Relaxed structures: Pnnm CaBr2(010) on I41/amd HfSiO4(101)

2 cells of CaBr2(010) on 2 of HfSiO4(101), with [100] along [010]; the film is strained by +2.3% and −0.6% in the plane and −0.8% along its normal. The learned potential PET-MAD placed the film on the substrate, for up to three pairs of terminations. DFT then relaxed up to 6 Å on each side of the interface, with the rest of the substrate held and the rest of the film rigid, and the same atoms of each slab alone.

The interface (24 Br, 12 Ca, 20 Hf, 80 O and 20 Si atoms), relaxed in r2SCAN+rVV10:
156
Lattice="-3.8999 5.2712 0 -7.1246 -5.2712 0 0 0 56" pbc="T T F"
O -7.156 -3.673 7.308
O -9.506 -0.499 7.308
O -3.993 -0.499 7.308
O -5.543 1.598 7.308
Hf -8.136 -1.942 7.478
Hf -2.623 -1.941 7.478
O -8.148 2.126 7.767
O -2.636 2.126 7.767
Si -10.746 0.205 8.049
Si -5.234 0.205 8.049
O -6.575 -0.786 8.126
O -1.063 -0.786 8.126
Si -4.17 -3.084 9.345
Si -2.558 2.187 9.345
O -8.348 -2.097 9.492
O -2.836 -2.097 9.492
O -6.721 -4.971 9.727
O -5.108 0.3 9.727
O -5.437 -2.504 10.156
O -7.887 0.805 10.156
O -2.375 0.805 10.156
O -3.824 2.768 10.156
Hf -6.819 -0.966 10.443
Hf -1.307 -0.966 10.443
Hf -5.735 -4.242 11.517
Hf -4.123 1.03 11.517
O -7.164 -2.734 11.866
O -8.611 -0.78 11.866
O -3.099 -0.78 11.866
O -5.552 2.537 11.866
O -5.858 -0.256 12.129
O -0.346 -0.256 12.129
O -4.267 -3.157 12.62
Si -8.475 -2.192 12.639
Si -2.963 -2.192 12.639
O -2.654 2.115 12.62
Si -5.719 -0.153 13.742
Si -0.207 -0.153 13.742
O -6.027 -4.459 13.762
O -4.415 0.812 13.762
O -8.336 -2.089 14.252
O -2.823 -2.089 14.252
O -5.58 -1.559 14.539
O -7.023 0.392 14.539
O -1.51 0.392 14.539
O -3.967 3.712 14.539
Hf -4.575 -3.385 14.845
Hf -2.963 1.886 14.845
Hf -7.331 -1.346 15.948
Hf -1.819 -1.346 15.948
O -6.327 -3.171 16.254
O -8.783 0.149 16.254
O -3.271 0.149 16.254
O -4.714 2.1 16.254
O -3.571 -2.642 16.541
O -1.958 2.629 16.541
O -5.879 -0.271 17.031
O -0.367 -0.271 17.031
Si -6.187 -4.578 17.051
Si -4.575 0.693 17.051
Si -8.944 -2.539 18.153
Si -3.431 -2.539 18.153
O -7.64 -1.574 18.173
O -2.127 -1.574 18.173
O -6.048 -4.475 18.664
O -4.436 0.796 18.664
O -4.735 -1.994 18.95
O -7.192 1.326 18.95
O -1.68 1.326 18.95
O -3.123 3.277 18.95
Hf -6.187 -0.5 19.256
Hf -0.675 -0.5 19.256
Hf -5.044 -3.732 20.359
Hf -3.431 1.54 20.359
O -6.496 -2.237 20.665
O -7.939 -0.286 20.665
O -2.427 -0.286 20.665
O -4.883 3.034 20.665
O -6.795 -5.027 20.952
O -5.183 0.244 20.952
O -3.592 -2.657 21.442
O -1.979 2.614 21.442
Si -7.8 -1.692 21.462
Si -2.288 -1.692 21.462
Si -6.656 -4.925 22.565
O -5.352 -3.96 22.584
Si -5.044 0.347 22.565
O -3.74 1.311 22.584
O -7.666 -1.589 23.08
O -2.156 -1.591 23.075
O -4.912 -1.064 23.348
O -0.84 0.89 23.35
O -3.304 4.201 23.341
O -6.346 0.898 23.357
Hf -3.903 -2.877 23.677
Hf -2.284 2.389 23.687
Hf -5.052 4.409 24.744
Hf -6.664 -0.834 24.767
O -5.65 -2.651 25.103
O -8.077 0.693 25.095
O -2.55 0.672 25.116
O -4.032 2.594 25.088
O -8.446 -2.09 25.408
O -2.925 -2.105 25.391
O -10.662 0.228 25.762
O -5.142 0.213 25.814
Si -5.47 -4.043 25.908
Si -3.852 1.212 25.925
Si -8.268 -2.007 27.034
O -6.956 -1.022 26.963
Si -6.65 3.221 27.014
O -5.297 4.156 26.967
O -5.405 -3.997 27.528
O -3.772 1.293 27.538
O -8.082 -3.464 27.721
O -6.502 1.775 27.718
Hf -7.085 -5.23 27.85
O -9.523 -1.405 27.888
O -3.969 -1.397 27.866
Hf -5.442 0.025 27.952
Ca -8.105 2.101 29.423
Ca -2.553 2.113 29.444
Br -6.583 -1.637 29.85
Br -1.197 -0.512 30.062
Br -5.116 1.298 30.424
Br -9.013 0.455 31.453
Br -1.901 2.001 32.324
Br -4.962 -1.126 33
Ca -7.762 -1.018 33.696
Ca -4.288 1.49 33.851
Br -6.916 1.44 34.962
Br -3.354 4.075 34.962
Br -6.749 -2.511 36.011
Br -3.187 0.125 36.011
Ca -4.101 -2.365 37.196
Ca -0.538 0.27 37.196
Br -8.914 0.417 38.383
Br -5.352 3.053 38.383
Br -5.184 -0.898 39.429
Br -1.621 1.737 39.429
Ca -7.831 -1.047 40.619
Ca -4.269 1.589 40.619
Br -6.916 1.44 41.806
Br -3.354 4.075 41.806
Br -6.749 -2.511 42.855
Br -3.187 0.125 42.855
Ca -4.099 -2.367 44.03
Ca -0.537 0.269 44.03
Br -8.842 0.319 45.062
Br -5.28 2.954 45.062
Br -5.064 -1.059 46.396
Br -1.502 1.576 46.396
Ca -7.864 -0.999 47.376
Ca -4.302 1.637 47.376
Br -6.777 1.26 48.679
Br -3.214 3.896 48.679

The strained slab of Pnnm CaBr2(010) alone (24 Br and 12 Ca atoms), relaxed in r2SCAN+rVV10:
36
Lattice="-3.8999 5.2712 0 -7.1246 -5.2712 0 0 0 33.6" pbc="T T F"
Br -6.644 -2.655 7.03
Br -3.078 -0.019 7.028
Ca -4.168 -2.278 8.332
Ca -0.605 0.353 8.335
Br -8.826 0.293 9.308
Br -5.266 2.926 9.307
Br -5.141 -0.97 10.648
Br -1.583 1.672 10.649
Ca -7.862 -1.022 11.676
Ca -4.3 1.613 11.678
Br -6.948 1.47 12.856
Br -3.386 4.105 12.856
Br -6.781 -2.481 13.904
Br -3.219 0.154 13.904
Ca -4.133 -2.336 15.089
Ca -0.57 0.3 15.089
Br -8.946 0.447 16.276
Br -5.384 3.083 16.276
Br -5.215 -0.868 17.323
Br -1.653 1.767 17.323
Ca -7.863 -1.017 18.512
Ca -4.301 1.619 18.512
Br -6.948 1.47 19.699
Br -3.386 4.105 19.699
Br -6.781 -2.481 20.748
Br -3.219 0.154 20.748
Ca -4.131 -2.337 21.924
Ca -0.569 0.299 21.924
Br -8.874 0.349 22.955
Br -5.311 2.984 22.955
Br -5.096 -1.029 24.29
Br -1.534 1.606 24.29
Ca -7.896 -0.969 25.27
Ca -4.334 1.667 25.27
Br -6.809 1.29 26.572
Br -3.246 3.926 26.572
